Crystal record: AlGaGe2Se2 (P2/m)

AlGaGe2Se2 was modelled from GaGeSe (R-3m; itself a constructed crystal) by replacing 50% of the Ga by Al in an ordered pattern.

The geometry is from r2SCAN+D3(BJ) (our DFT code, 500 eV cutoff) under symmetry constraints. Single-point runs followed with the hybrid HSE06+D3(BJ) (VASP). Values from rVV10 (our DFT code) follow a separate relaxation.

Computing times, on virtual CPUs of a shared AMD EPYC server
Method | k-points | One run
r2SCAN+D3(BJ) (our DFT code) | 6×4×2 | 66 s on 1 CPU
r2SCAN+D3(BJ) (GPAW) | 6×4×2 | not given
rVV10 (our DFT code) | 6×4×2 | 41 s on 1 CPU
r2SCAN+rVV10 (our DFT code) | 6×4×2 | 37 s on 1 CPU
TASK (VASP) | 6×4×2 | not given
HSE06+D3(BJ) (VASP) | 3×2×1 | not given
DD-RSH-CAM (VASP) | 3×2×1 | not given
One run is the wall time to compute the 12-atom cell from scratch, at fixed geometry with those k-points, plus any analysis of its bands, orbitals and charges, which differs between methods. One run of DD-RSH-CAM (VASP) leaves out the run for its permittivity.

The crystal is monoclinic (P2/m). Its primitive cell in extended XYZ format, in Å:
12
Lattice="3.8639 0 0 0 -6.6831 -0.0011 0 2.226 -11.2071" pbc="T T T"
Al 0 -4.449 -2.672
Al 0 -0.008 -8.536
Ga 1.932 -1.124 -2.795
Ga 1.932 -3.333 -8.413
Ge 0 -4.472 -5.121
Ge 1.932 -1.099 -5.209
Ge 0 0.015 -6.088
Ge 1.932 -3.358 -5.999
Se 1.932 1.117 -9.555
Se 0 -2.237 -9.55
Se 1.932 -5.574 -1.653
Se 0 -2.221 -1.658

At 0 K, rVV10 finds no imaginary vibration at the zone centre. Its r2SCAN+D3(BJ) energy of mixing from GaGeSe and AlGeSe in the R-3m structure is −4 meV/atom.

Property | r2SCAN+D3(BJ) | HSE06+D3(BJ) | rVV10
Band gap (eV) | 0.93 | 1.26 | 0.14
Formation energy (eV/atom) | −0.513 | n/a | −0.431
Volume per atom (Å³) | 24.12 | n/a | 25.36
Bulk modulus (GPa) | 37 | n/a | 36
Harmonic-mean hole mass (m_e) | 0.20 | n/a | n/a
Shear modulus (GPa) | 23 | n/a | 20

In r2SCAN+D3(BJ) the valence edge is mainly Ge p.